Relaxed structures: P21/c Pt5Se4(001) on P-3m1 AgScSe2(10-10)

4 cells of Pt5Se4(001) on 5 of AgScSe2(10-10), with [100] along [0001]; the film is strained by +4.7% and −0.2% in the plane and −2.5% along its normal. The learned potential PET-MAD placed the film on the substrate, for up to three pairs of terminations. DFT then relaxed up to 6 Å on each side of the interface, with the rest of the substrate held and the rest of the film rigid, and the same atoms of each slab alone.

The interface (35 Ag, 60 Pt, 35 Sc and 118 Se atoms), relaxed in r2SCAN+rVV10:
248
Lattice="0 6.591 0 -19.4254 0 0 0 0 51.2" pbc="T T F"
Se -17.483 1.601 6.559
Se -13.598 1.601 6.559
Se -9.712 1.601 6.559
Se -5.827 1.601 6.559
Se -1.942 1.601 6.559
Sc -15.542 2.927 7.742
Sc -11.656 2.927 7.742
Sc -7.771 2.927 7.742
Sc -3.886 2.927 7.742
Sc -0.001 2.927 7.742
Ag -15.544 6.527 7.8
Ag -11.659 6.527 7.8
Ag -7.774 6.527 7.8
Ag -3.889 6.527 7.8
Ag -0.004 6.527 7.8
Se -17.485 4.685 8.654
Se -13.6 4.685 8.654
Se -9.715 4.685 8.654
Se -5.83 4.685 8.654
Se -1.944 4.685 8.654
Se -15.54 1.694 10.038
Se -11.655 1.694 10.038
Se -7.77 1.694 10.038
Se -3.885 1.694 10.038
Se 0 1.694 10.038
Sc -17.483 3.292 11.039
Sc -13.598 3.292 11.039
Sc -9.713 3.292 11.039
Sc -5.828 3.292 11.039
Sc -1.943 3.292 11.039
Ag -17.485 6.482 10.978
Ag -13.6 6.482 10.978
Ag -9.715 6.482 10.978
Ag -5.83 6.482 10.978
Ag -1.945 6.482 10.978
Se -15.54 4.833 12.151
Se -11.655 4.833 12.151
Se -7.77 4.833 12.151
Se -3.885 4.833 12.151
Se 0 4.833 12.151
Se -17.483 1.758 13.273
Se -13.598 1.758 13.273
Se -9.713 1.758 13.273
Se -5.828 1.758 13.273
Se -1.942 1.758 13.273
Ag -15.54 0 14.394
Ag -11.655 0 14.394
Ag -7.77 0 14.394
Ag -3.885 0 14.394
Ag 0 0 14.394
Sc -15.54 3.295 14.394
Sc -11.655 3.295 14.394
Sc -7.77 3.295 14.394
Sc -3.885 3.295 14.394
Sc 0 3.295 14.394
Se -17.483 4.833 15.516
Se -13.598 4.833 15.516
Se -9.713 4.833 15.516
Se -5.828 4.833 15.516
Se -1.942 4.833 15.516
Se -15.54 1.758 16.637
Se -11.655 1.758 16.637
Se -7.77 1.758 16.637
Se -3.885 1.758 16.637
Se 0 1.758 16.637
Ag -17.483 0 17.759
Ag -13.598 0 17.759
Ag -9.713 0 17.759
Ag -5.828 0 17.759
Ag -1.942 0 17.759
Sc -17.483 3.295 17.759
Sc -13.598 3.295 17.759
Sc -9.713 3.295 17.759
Sc -5.828 3.295 17.759
Sc -1.942 3.295 17.759
Se -15.54 4.833 18.88
Se -11.655 4.833 18.88
Se -7.77 4.833 18.88
Se -3.885 4.833 18.88
Se 0 4.833 18.88
Se -17.483 1.758 20.002
Se -13.598 1.758 20.002
Se -9.713 1.758 20.002
Se -5.828 1.758 20.002
Se -1.942 1.758 20.002
Ag -15.54 0 21.123
Ag -11.655 0 21.123
Ag -7.77 0 21.123
Ag -3.885 0 21.123
Ag 0 0 21.123
Sc -15.54 3.295 21.123
Sc -11.655 3.295 21.123
Sc -7.77 3.295 21.123
Sc -3.885 3.295 21.123
Sc 0 3.295 21.123
Se -17.483 4.833 22.245
Se -13.598 4.833 22.245
Se -9.713 4.833 22.245
Se -5.828 4.833 22.245
Se -1.942 4.833 22.245
Se -15.54 1.758 23.366
Se -11.655 1.758 23.366
Se -7.77 1.758 23.366
Se -3.885 1.758 23.366
Se 0 1.758 23.366
Sc -9.681 3.304 24.426
Sc -1.924 3.38 24.446
Ag -9.797 0.054 24.509
Sc -17.493 3.34 24.46
Sc -13.632 3.265 24.454
Sc -5.813 3.375 24.459
Ag -13.638 0.021 24.581
Ag -5.869 0.175 24.647
Ag -1.918 0.179 24.622
Ag -17.346 0.122 24.739
Se -19.396 4.993 25.427
Se -11.66 4.742 25.456
Se -15.499 4.798 25.548
Se -7.79 4.937 25.483
Se -3.89 5.009 25.481
Se -13.648 1.735 26.793
Se -9.571 1.927 26.781
Se -17.599 1.939 26.859
Se -5.769 2.184 26.899
Se -1.939 2.186 26.875
Ag -11.647 0.151 27.359
Ag -7.727 0.315 27.631
Ag -3.88 0.449 27.63
Sc -19.41 3.803 27.749
Sc -11.57 3.378 27.775
Sc -15.616 3.398 27.868
Sc -7.794 3.787 27.891
Sc -3.816 3.866 27.875
Se -17.261 5.349 28.353
Se -1.76 5.576 28.487
Se -13.541 4.775 28.626
Ag -19.297 0.94 28.709
Se -9.935 5.185 28.65
Se -5.868 5.429 28.716
Ag -15.093 0.487 28.823
Pt -16.914 4.537 30.63
Pt -11.956 4.537 30.606
Pt -2.377 4.464 30.608
Se -15.456 2.561 30.694
Se -0.812 2.578 30.719
Pt -7.137 4.431 30.666
Se -10.547 2.516 30.768
Se -5.638 2.5 30.768
Se -8.521 6.479 31.01
Se -3.725 6.479 30.999
Se -18.331 6.491 31.081
Se -13.395 6.549 31.068
Pt -13.592 3.389 32.319
Pt -2.193 1.134 32.441
Pt -16.765 1.172 32.449
Pt -18.489 3.385 32.398
Pt -8.735 3.367 32.369
Pt -3.907 3.372 32.398
Pt -10.296 5.553 32.435
Pt -7.027 1.139 32.462
Pt -11.865 1.192 32.469
Pt -0.621 5.543 32.508
Pt -15.157 5.56 32.46
Pt -5.417 5.569 32.479
Se -14.935 2.039 33.912
Se -0.402 2.013 33.944
Se -16.962 4.639 33.893
Se -12.106 4.632 33.865
Se -7.237 4.63 33.89
Se -2.412 4.626 33.911
Se -10.073 2.008 33.972
Se -5.253 2.004 33.973
Pt -13.499 0.059 34.247
Pt -8.643 0.024 34.258
Pt -3.804 0.049 34.276
Pt -18.378 0.052 34.274
Pt -15.95 3.305 35.902
Pt -11.094 3.305 35.902
Pt -6.238 3.305 35.902
Pt -1.381 3.305 35.902
Se -17.4 1.336 36.195
Se -12.544 1.336 36.195
Se -7.687 1.336 36.195
Se -2.831 1.336 36.195
Se -19.377 5.272 36.284
Se -14.52 5.272 36.284
Se -9.664 5.272 36.284
Se -4.807 5.272 36.284
Pt -19.2 2.203 37.723
Pt -14.343 2.203 37.723
Pt -9.487 2.203 37.723
Pt -4.631 2.203 37.723
Pt -17.59 4.385 37.752
Pt -12.734 4.385 37.752
Pt -7.878 4.385 37.752
Pt -3.022 4.385 37.752
Pt -15.99 6.569 37.766
Pt -11.134 6.569 37.766
Pt -6.277 6.569 37.766
Pt -1.421 6.569 37.766
Se -15.806 3.502 39.215
Se -10.949 3.502 39.215
Se -6.093 3.502 39.215
Se -1.237 3.502 39.215
Se -17.787 0.849 39.295
Se -12.931 0.849 39.295
Se -8.075 0.849 39.295
Se -3.218 0.849 39.295
Pt -19.241 5.474 39.593
Pt -14.384 5.474 39.593
Pt -9.528 5.474 39.593
Pt -4.672 5.474 39.593
Pt -16.811 2.171 41.239
Pt -11.955 2.171 41.239
Pt -7.099 2.171 41.239
Pt -2.242 2.171 41.239
Se -15.341 0.232 41.552
Se -10.485 0.232 41.552
Se -5.628 0.232 41.552
Se -0.772 0.232 41.552
Se -18.228 4.165 41.567
Se -13.371 4.165 41.567
Se -8.515 4.165 41.567
Se -3.659 4.165 41.567
Pt -15.215 3.239 43.031
Pt -10.359 3.239 43.031
Pt -5.502 3.239 43.031
Pt -0.646 3.239 43.031
Pt -18.419 1.077 43.089
Pt -13.563 1.077 43.089
Pt -8.707 1.077 43.089
Pt -3.85 1.077 43.089
Pt -16.706 5.478 43.072
Pt -11.849 5.478 43.072
Pt -6.993 5.478 43.072
Pt -2.136 5.478 43.072
Se -16.944 2.381 44.58
Se -12.088 2.381 44.58
Se -7.232 2.381 44.58
Se -2.375 2.381 44.58
Pt -18.38 4.35 44.686
Pt -13.524 4.35 44.686
Pt -8.667 4.35 44.686
Pt -3.811 4.35 44.686
Se -14.97 6.293 44.71
Se -10.113 6.293 44.71
Se -5.257 6.293 44.71
Se -0.401 6.293 44.71

The strained slab of P21/c Pt5Se4(001) alone (60 Pt and 48 Se atoms), relaxed in r2SCAN+rVV10:
108
Lattice="0 6.591 0 -19.4254 0 0 0 0 28" pbc="T T F"
Se -15.329 2.547 7.04
Se -10.473 2.547 7.041
Se -5.616 2.547 7.04
Se -0.76 2.547 7.041
Pt -16.788 4.465 7.023
Pt -11.932 4.465 7.023
Pt -7.076 4.465 7.023
Pt -2.219 4.465 7.023
Se -18.228 6.414 7.182
Se -13.372 6.414 7.182
Se -8.515 6.414 7.182
Se -3.659 6.414 7.182
Pt -16.742 1.148 8.658
Pt -11.886 1.148 8.658
Pt -7.029 1.148 8.658
Pt -2.173 1.148 8.658
Pt -18.432 3.349 8.673
Pt -13.575 3.35 8.673
Pt -8.719 3.35 8.673
Pt -3.863 3.349 8.673
Pt -15.106 5.56 8.722
Pt -10.249 5.56 8.721
Pt -5.393 5.56 8.721
Pt -0.537 5.56 8.721
Se -14.951 2.002 10.172
Se -10.095 2.002 10.172
Se -5.239 2.002 10.172
Se -0.382 2.003 10.172
Se -16.919 4.664 10.189
Se -12.063 4.664 10.189
Se -7.206 4.664 10.189
Se -2.35 4.664 10.189
Pt -18.342 0.062 10.508
Pt -13.485 0.062 10.509
Pt -8.629 0.062 10.508
Pt -3.773 0.062 10.508
Pt -15.912 3.346 12.155
Pt -11.056 3.346 12.155
Pt -6.199 3.346 12.155
Pt -1.343 3.346 12.155
Se -17.361 1.378 12.448
Se -12.505 1.378 12.448
Se -7.649 1.378 12.448
Se -2.792 1.378 12.448
Se -19.338 5.313 12.537
Se -14.482 5.313 12.537
Se -9.625 5.313 12.537
Se -4.769 5.313 12.537
Pt -15.951 0.019 14.019
Pt -11.095 0.019 14.019
Pt -6.239 0.019 14.019
Pt -1.382 0.019 14.019
Pt -19.161 2.244 13.976
Pt -14.305 2.244 13.976
Pt -9.448 2.244 13.976
Pt -4.592 2.244 13.976
Pt -17.552 4.426 14.005
Pt -12.696 4.426 14.005
Pt -7.839 4.426 14.005
Pt -2.983 4.426 14.005
Se -17.749 0.89 15.548
Se -12.892 0.89 15.548
Se -8.036 0.89 15.548
Se -3.18 0.89 15.548
Se -15.767 3.543 15.468
Se -10.911 3.543 15.468
Se -6.054 3.543 15.468
Se -1.198 3.543 15.468
Pt -19.202 5.515 15.846
Pt -14.346 5.515 15.846
Pt -9.489 5.515 15.846
Pt -4.633 5.515 15.846
Pt -16.773 2.212 17.492
Pt -11.916 2.212 17.492
Pt -7.06 2.212 17.492
Pt -2.204 2.212 17.492
Se -15.303 0.274 17.805
Se -10.446 0.274 17.805
Se -5.59 0.274 17.805
Se -0.733 0.274 17.805
Se -18.189 4.206 17.82
Se -13.333 4.206 17.82
Se -8.477 4.206 17.82
Se -3.62 4.206 17.82
Pt -18.381 1.119 19.342
Pt -13.524 1.119 19.342
Pt -8.668 1.119 19.342
Pt -3.812 1.119 19.342
Pt -15.176 3.28 19.284
Pt -10.32 3.28 19.284
Pt -5.464 3.28 19.284
Pt -0.607 3.28 19.284
Pt -16.667 5.519 19.325
Pt -11.811 5.519 19.325
Pt -6.954 5.519 19.325
Pt -2.098 5.519 19.325
Se -16.906 2.422 20.832
Se -12.049 2.422 20.832
Se -7.193 2.422 20.832
Se -2.337 2.422 20.832
Pt -18.341 4.392 20.939
Pt -13.485 4.392 20.939
Pt -8.629 4.392 20.939
Pt -3.772 4.392 20.939
Se -14.931 6.334 20.963
Se -10.075 6.334 20.963
Se -5.218 6.334 20.963
Se -0.362 6.334 20.963
